Relaxed structures: Pm-3m LaSn3(110) on P4mm BaTiO3(110)

2 cells of LaSn3(110) on 3 of BaTiO3(110), with [1-10] along [1-11]; the film is strained by +3.4% and +1.8% in the plane and −1.6% along its normal. The learned potential PET-MAD placed the film on the substrate, for up to three pairs of terminations. DFT then relaxed up to 6 Å on each side of the interface, with the rest of the substrate held and the rest of the film rigid, and the same atoms of each slab alone.

The interface (21 Ba, 8 La, 63 O, 24 Sn and 21 Ti atoms), relaxed in r2SCAN+rVV10:
137
Lattice="4.0379 5.6231 0 -8.0758 5.6231 0 0 0 46.08" pbc="T T F"
O -6.103 7.019 6.844
O -2.065 7.019 6.844
O 1.973 7.019 6.844
Ba -4.04 5.618 7.866
Ba -0.002 5.618 7.866
Ba -4.04 11.241 7.866
O -4.111 2.929 8.027
O -0.074 2.929 8.027
O -4.111 8.552 8.027
Ti -1.979 2.592 8.108
Ti -6.017 8.215 8.108
Ti -1.979 8.215 8.108
O -6.12 4.353 9.351
O -2.082 4.353 9.351
O 1.956 4.353 9.351
O -2.053 1.456 9.515
O -6.091 7.079 9.515
O -2.053 7.079 9.515
Ti -5.972 5.542 10.821
Ti -1.935 5.542 10.821
Ti 2.103 5.542 10.821
O -4.129 5.612 10.819
O -0.091 5.612 10.819
O 3.947 5.612 10.819
Ba 0.016 2.79 10.864
Ba -4.022 8.413 10.864
Ba 0.016 8.413 10.864
O -2.063 4.217 12.247
O 1.974 4.217 12.247
O -6.101 7.029 12.247
O -2.063 7.029 12.247
O 1.974 7.029 12.247
O -2.063 9.841 12.247
Ti -1.951 2.812 13.652
O -0.085 2.812 13.652
Ba -8.063 5.623 13.652
Ba -4.025 5.623 13.652
Ba 0.013 5.623 13.652
Ti -5.989 8.435 13.652
O -4.123 8.435 13.652
Ti -1.951 8.435 13.652
O -0.085 8.435 13.652
O -2.063 4.217 15.058
O 1.974 4.217 15.058
O -6.101 7.029 15.058
O -2.063 7.029 15.058
O 1.974 7.029 15.058
O -2.063 9.841 15.058
Ba -4.025 2.812 16.464
Ba 0.013 2.812 16.464
Ti -5.989 5.623 16.464
O -4.123 5.623 16.464
Ti -1.951 5.623 16.464
O -0.085 5.623 16.464
Ti 2.087 5.623 16.464
O 3.953 5.623 16.464
Ba -4.025 8.435 16.464
O -2.063 4.217 17.87
O 1.974 4.217 17.87
O -6.101 7.029 17.87
O -2.063 7.029 17.87
O 1.974 7.029 17.87
O -2.063 9.841 17.87
Ti -1.951 2.812 19.276
O -0.085 2.812 19.276
Ba -8.063 5.623 19.276
Ba -4.025 5.623 19.276
Ba 0.013 5.623 19.276
Ti -5.989 8.435 19.276
O -4.123 8.435 19.276
Ti -1.951 8.435 19.276
O -0.085 8.435 19.276
O -2.055 4.216 20.74
O -6.085 7.034 20.732
O -2.058 7.038 20.738
O 1.993 7.026 20.709
O 2.01 4.22 20.753
O -2.042 9.845 20.753
Ba -0.016 2.824 22.037
Ba -4.054 2.825 22.08
Ti -6.07 5.619 22.065
O -4.057 5.642 22.134
Ti -2.07 5.598 22.05
O -0.039 5.623 22.132
Ti 2.025 5.635 22.059
Ba -4.037 8.472 22.077
O -0.008 0.027 22.162
O -2.068 1.507 23.458
O -6.016 7.085 23.537
O -2.111 4.307 23.625
O -2.063 7.102 23.596
O -6.051 4.341 23.665
O 2.022 4.37 23.671
Ti -1.968 2.706 24.844
Ti 1.986 2.766 24.771
O -0.036 2.871 24.836
Ba -0.039 5.571 24.778
Ti -2.033 8.427 24.846
Ba -4.008 5.621 24.976
Ba 0.004 0.124 25.086
O -4.122 2.897 25.115
O -4.054 8.678 25.072
O 1.855 7.034 26.14
O -5.984 7.499 26.34
O -2.149 7.475 26.463
La 0.037 7.598 27.481
La -4.171 8.243 27.612
Sn -1.591 4.359 27.859
Sn -5.932 5.222 28.092
Sn 0.99 3.661 29.14
Sn 3.284 5.993 29.133
Sn -2.79 6.139 29.785
Sn -1.402 8.766 30.085
Sn 0.266 5.932 31.095
Sn -4.29 9.28 31.132
La -1.944 3.227 31.192
La -5.979 6.306 31.258
Sn 1.042 3.349 32.927
Sn -2.996 6.161 32.927
Sn 3.061 6.161 32.927
Sn -0.977 8.973 32.927
Sn -1.987 3.349 34.59
Sn -6.025 6.161 34.59
La 0.032 6.161 34.59
La -4.006 8.973 34.59
Sn 1.01 3.305 36.195
Sn -3.028 6.116 36.195
Sn 3.101 6.216 36.191
Sn -0.937 9.028 36.191
La -1.988 3.355 37.874
La -6.026 6.166 37.874
Sn 0.027 6.164 37.995
Sn -4.01 8.976 37.995
Sn 1.208 3.585 39.318
Sn 2.894 5.947 39.322
Sn -2.83 6.397 39.318
Sn -1.144 8.758 39.322

The strained slab of Pm-3m LaSn3(110) alone (8 La and 24 Sn atoms), relaxed in r2SCAN+rVV10:
32
Lattice="4.0379 5.6231 0 -8.0758 5.6231 0 0 0 25.6" pbc="T T F"
Sn -2.026 3.379 7.12
Sn -6.064 6.191 7.12
La 0.005 6.184 7.424
La -4.033 8.995 7.424
Sn -0.906 0.701 8.696
Sn 0.918 3.23 8.697
Sn -4.944 3.513 8.696
Sn -3.12 6.042 8.697
La -2.01 3.371 10.537
La -6.047 6.183 10.537
Sn 0 6.189 10.548
Sn -4.038 9.001 10.548
Sn 1.016 3.373 12.108
Sn -3.021 6.185 12.108
Sn 3.035 6.185 12.108
Sn -1.002 8.997 12.108
Sn -2.012 3.373 13.771
Sn -6.05 6.185 13.771
La 0.007 6.185 13.771
La -4.031 8.997 13.771
Sn 0.985 3.329 15.376
Sn -3.053 6.14 15.376
Sn 3.075 6.24 15.372
Sn -0.962 9.052 15.372
La -2.014 3.379 17.055
La -6.051 6.19 17.055
Sn 0.002 6.188 17.176
Sn -4.036 9 17.176
Sn 1.183 3.609 18.5
Sn 2.869 5.971 18.503
Sn -2.855 6.421 18.5
Sn -1.169 8.782 18.503

The interface (21 Ba, 8 La, 63 O, 24 Sn and 21 Ti atoms), relaxed in r2SCAN+rVV10:
137
Lattice="4.0379 5.6231 0 -8.0758 5.6231 0 0 0 46.08" pbc="T T F"
O -6.103 7.019 6.521
O -2.065 7.019 6.521
O 1.973 7.019 6.521
Ba -4.04 5.618 7.542
Ba -0.002 5.618 7.542
Ba -4.04 11.241 7.542
O -4.111 2.929 7.703
O -0.074 2.929 7.703
O -4.111 8.552 7.703
Ti -1.979 2.592 7.784
Ti -6.017 8.215 7.784
Ti -1.979 8.215 7.784
O -6.12 4.353 9.027
O -2.082 4.353 9.027
O 1.956 4.353 9.027
O -2.053 1.456 9.191
O -6.091 7.079 9.191
O -2.053 7.079 9.191
Ba 0.016 2.79 10.54
Ti -5.972 5.542 10.497
Ti -1.935 5.542 10.497
Ti 2.103 5.542 10.497
O -4.129 5.612 10.495
O -0.091 5.612 10.495
O 3.947 5.612 10.495
Ba -4.022 8.413 10.54
Ba 0.016 8.413 10.54
O -2.063 4.217 11.923
O 1.974 4.217 11.923
O -6.101 7.029 11.923
O -2.063 7.029 11.923
O 1.974 7.029 11.923
O -2.063 9.841 11.923
Ti -1.951 2.812 13.329
O -0.085 2.812 13.329
Ba -8.063 5.623 13.329
Ba -4.025 5.623 13.329
Ba 0.013 5.623 13.329
Ti -5.989 8.435 13.329
O -4.123 8.435 13.329
Ti -1.951 8.435 13.329
O -0.085 8.435 13.329
O -2.063 4.217 14.734
O 1.974 4.217 14.734
O -6.101 7.029 14.734
O -2.063 7.029 14.734
O 1.974 7.029 14.734
O -2.063 9.841 14.734
Ba -4.025 2.812 16.14
Ba 0.013 2.812 16.14
Ti -5.989 5.623 16.14
O -4.123 5.623 16.14
Ti -1.951 5.623 16.14
O -0.085 5.623 16.14
Ti 2.087 5.623 16.14
O 3.953 5.623 16.14
Ba -4.025 8.435 16.14
O -2.063 4.217 17.546
O 1.974 4.217 17.546
O -6.101 7.029 17.546
O -2.063 7.029 17.546
O 1.974 7.029 17.546
O -2.063 9.841 17.546
Ti -1.951 2.812 18.952
O -0.085 2.812 18.952
Ba -8.063 5.623 18.952
Ba -4.025 5.623 18.952
Ba 0.013 5.623 18.952
Ti -5.989 8.435 18.952
O -4.123 8.435 18.952
Ti -1.951 8.435 18.952
O -0.085 8.435 18.952
O -2.051 4.208 20.418
O 1.976 4.232 20.367
O -2.052 7.016 20.386
O 1.97 7.026 20.362
O -6.093 7.05 20.417
O -2.052 9.845 20.407
Ba -4.052 2.833 21.748
Ba 0.036 2.809 21.739
Ti 2.074 5.634 21.66
Ti -5.976 5.615 21.819
O -4.113 5.631 21.834
Ti -1.929 5.6 21.763
O -0.062 5.613 21.8
O 3.932 5.643 21.785
Ba -3.999 8.43 21.754
O 1.936 7.035 23.129
O 1.997 4.238 23.176
O -2.022 7.073 23.182
O -2.057 4.314 23.291
O -6.106 6.992 23.313
O -2.1 9.89 23.258
Ti -1.953 2.69 24.429
O -0.069 2.808 24.498
O -4.115 2.915 24.545
Ti 2.101 2.959 24.466
Ti -1.913 8.343 24.533
Ba 3.977 5.664 24.557
O -4.134 8.408 24.553
Ba 0.038 5.614 24.738
Ba -3.97 5.659 24.656
O -2.091 1.549 25.886
O -1.976 7.049 25.946
O 2 4.1 25.974
Sn -6.321 4.612 27.118
Sn -1.391 3.041 27.353
La 2.406 4.488 28.119
La -1.815 7.194 28.179
Sn 0.869 1.433 28.347
Sn -3.804 4.489 28.484
Sn 1.387 7.467 29.873
Sn -0.421 4.721 30.059
Sn -4.647 7.281 30.074
Sn -2.739 9.982 30.161
Sn 2.316 4.445 31.66
Sn -1.647 7.168 31.68
La 0.347 1.632 31.753
La -3.723 4.407 31.825
Sn -0.686 4.418 33.426
Sn -4.724 7.23 33.426
Sn 1.333 7.23 33.426
Sn -2.705 10.041 33.426
Sn 0.27 1.676 35.041
La 2.38 4.435 35.016
Sn -3.768 4.487 35.041
La -1.658 7.247 35.016
Sn -0.702 4.406 36.62
Sn -4.74 7.218 36.62
Sn 1.259 7.034 36.782
Sn -2.779 9.845 36.782
La 0.319 1.618 38.221
La -3.719 4.429 38.221
Sn 2.116 4.58 38.685
Sn -1.922 7.392 38.685
Sn 1.117 7.208 39.727
Sn -2.921 10.02 39.727

The strained slab of Pm-3m LaSn3(110) alone (8 La and 24 Sn atoms), relaxed in r2SCAN+rVV10:
32
Lattice="4.0379 5.6231 0 -8.0758 5.6231 0 0 0 25.92" pbc="T T F"
Sn -0.964 4.398 6.653
Sn -5.002 7.21 6.653
Sn 0.147 1.861 7.712
Sn -3.891 4.672 7.712
La 2.498 4.533 8.049
La -1.539 7.344 8.049
Sn -0.516 4.392 9.579
Sn -4.553 7.204 9.579
Sn 1.434 7.23 9.759
Sn -2.604 10.042 9.759
La 0.552 1.741 11.318
La -3.486 4.553 11.318
Sn 2.489 4.601 11.297
Sn -1.549 7.413 11.297
Sn -0.527 4.502 12.979
Sn -4.564 7.314 12.979
Sn 1.492 7.314 12.979
Sn -2.545 10.126 12.979
Sn 0.429 1.76 14.594
La 2.539 4.519 14.568
Sn -3.609 4.572 14.594
La -1.498 7.331 14.568
Sn -0.543 4.49 16.172
Sn -4.581 7.302 16.172
Sn 1.419 7.118 16.335
Sn -2.619 9.93 16.335
La 0.479 1.702 17.774
La -3.559 4.513 17.774
Sn 2.275 4.664 18.237
Sn -1.763 7.476 18.237
Sn 1.277 7.292 19.28
Sn -2.761 10.104 19.28

The interface (21 Ba, 8 La, 63 O, 24 Sn and 21 Ti atoms), relaxed in r2SCAN+rVV10:
137
Lattice="4.0379 5.6231 0 -8.0758 5.6231 0 0 0 46.08" pbc="T T F"
O -6.103 7.019 6.715
O -2.065 7.019 6.715
O 1.973 7.019 6.715
Ba -4.04 5.618 7.736
Ba -0.002 5.618 7.736
Ba -4.04 11.241 7.736
O -4.111 2.929 7.898
O -0.074 2.929 7.898
O -4.111 8.552 7.898
Ti -1.979 2.592 7.979
Ti -6.017 8.215 7.979
Ti -1.979 8.215 7.979
O -6.12 4.353 9.221
O -2.082 4.353 9.221
O 1.956 4.353 9.221
O -2.053 1.456 9.385
O -6.091 7.079 9.385
O -2.053 7.079 9.385
Ba 0.016 2.79 10.735
Ti -5.972 5.542 10.691
Ti -1.935 5.542 10.691
Ti 2.103 5.542 10.691
O -4.129 5.612 10.689
O -0.091 5.612 10.689
O 3.947 5.612 10.689
Ba -4.022 8.413 10.735
Ba 0.016 8.413 10.735
O -2.063 4.217 12.117
O 1.974 4.217 12.117
O -6.101 7.029 12.117
O -2.063 7.029 12.117
O 1.974 7.029 12.117
O -2.063 9.841 12.117
Ti -1.951 2.812 13.523
O -0.085 2.812 13.523
Ba -8.063 5.623 13.523
Ba -4.025 5.623 13.523
Ba 0.013 5.623 13.523
Ti -5.989 8.435 13.523
O -4.123 8.435 13.523
Ti -1.951 8.435 13.523
O -0.085 8.435 13.523
O -2.063 4.217 14.929
O 1.974 4.217 14.929
O -6.101 7.029 14.929
O -2.063 7.029 14.929
O 1.974 7.029 14.929
O -2.063 9.841 14.929
Ba -4.025 2.812 16.334
Ba 0.013 2.812 16.334
Ti -5.989 5.623 16.334
O -4.123 5.623 16.334
Ti -1.951 5.623 16.334
O -0.085 5.623 16.334
Ti 2.087 5.623 16.334
O 3.953 5.623 16.334
Ba -4.025 8.435 16.334
O -2.063 4.217 17.74
O 1.974 4.217 17.74
O -6.101 7.029 17.74
O -2.063 7.029 17.74
O 1.974 7.029 17.74
O -2.063 9.841 17.74
Ti -1.951 2.812 19.146
O -0.085 2.812 19.146
Ba -8.063 5.623 19.146
Ba -4.025 5.623 19.146
Ba 0.013 5.623 19.146
Ti -5.989 8.435 19.146
O -4.123 8.435 19.146
Ti -1.951 8.435 19.146
O -0.085 8.435 19.146
O -2.042 4.236 20.613
O 1.98 4.234 20.614
O -6.109 7.043 20.559
O -2.062 7.039 20.561
O 1.965 7.054 20.594
O -2.051 9.859 20.61
Ba -4.001 2.844 21.932
Ti -5.99 5.632 21.936
Ti -1.933 5.614 21.948
Ba -4.033 8.47 21.915
Ba -0.001 2.843 21.963
Ti 2.064 5.603 21.952
O -4.125 5.657 22.001
O -0.073 5.666 22.002
O 3.934 5.662 22.003
O -2.042 7.143 23.287
O -6.104 7.162 23.298
O -2.062 1.483 23.455
O -6.148 4.407 23.496
O -2.057 4.387 23.521
O 1.921 4.362 23.487
Ti -1.937 8.385 24.582
Ti -1.964 2.784 24.726
O -4.138 2.989 24.696
Ti -5.97 8.372 24.671
O -4.127 8.558 24.702
Ba -0.037 0.073 24.812
O -0.112 2.963 24.819
Ba -4.043 5.729 24.838
Ba 0.041 5.697 24.989
O -6.142 7.017 25.949
O -2.056 7.21 25.989
O -2.181 1.788 26.293
Sn 2.629 4.323 27.787
Sn 1.121 1.881 27.858
Sn -1.6 7.376 28.043
Sn -3.2 4.87 28.116
La -2.17 1.831 28.565
Sn -0.194 4.712 29.169
Sn -4.361 7.476 29.348
La -6.396 4.633 29.54
Sn 2.62 4.748 31.002
Sn -3.283 4.607 31.088
Sn 0.43 1.711 31.218
Sn -1.042 7.673 31.284
Sn -2.333 1.89 32.745
Sn -6.371 4.701 32.745
La -0.314 4.701 32.745
La -4.352 7.513 32.745
Sn 0.695 1.89 34.408
Sn -3.343 4.701 34.408
Sn 2.714 4.701 34.408
Sn -1.324 7.513 34.408
La -2.337 1.888 35.944
La -6.375 4.7 35.944
Sn -0.321 4.698 35.952
Sn -4.359 7.509 35.952
Sn 0.588 1.73 37.88
Sn -3.45 4.542 37.88
Sn 2.815 4.853 37.871
Sn -1.223 7.665 37.871
La -0.318 4.702 39.07
La -4.356 7.513 39.07
Sn -2.342 1.896 39.422
Sn -6.38 4.708 39.422

The strained slab of Pm-3m LaSn3(110) alone (8 La and 24 Sn atoms), relaxed in r2SCAN+rVV10:
32
Lattice="4.0379 5.6231 0 -8.0758 5.6231 0 0 0 25.6" pbc="T T F"
Sn 0.926 2.123 7.052
Sn 2.63 4.501 7.055
Sn -3.112 4.935 7.053
Sn -1.408 7.312 7.055
Sn -0.241 4.717 8.392
Sn -4.279 7.529 8.392
La -2.257 1.905 8.532
La -6.295 4.716 8.532
Sn 0.752 1.872 10.209
Sn -3.286 4.683 10.208
Sn 2.814 4.748 10.211
Sn -1.224 7.559 10.21
Sn -2.255 1.901 11.824
Sn -6.293 4.713 11.824
La -0.236 4.713 11.824
La -4.274 7.524 11.824
Sn 0.773 1.901 13.487
Sn -3.265 4.713 13.487
Sn 2.792 4.713 13.487
Sn -1.246 7.524 13.487
La -2.259 1.899 15.023
La -6.297 4.711 15.023
Sn -0.243 4.709 15.031
Sn -4.281 7.521 15.031
Sn 2.893 4.864 16.95
Sn -1.145 7.676 16.95
Sn 0.666 1.742 16.959
Sn -3.372 4.553 16.959
La -0.24 4.713 18.148
La -4.278 7.524 18.148
Sn -2.264 1.907 18.501
Sn -6.302 4.719 18.501
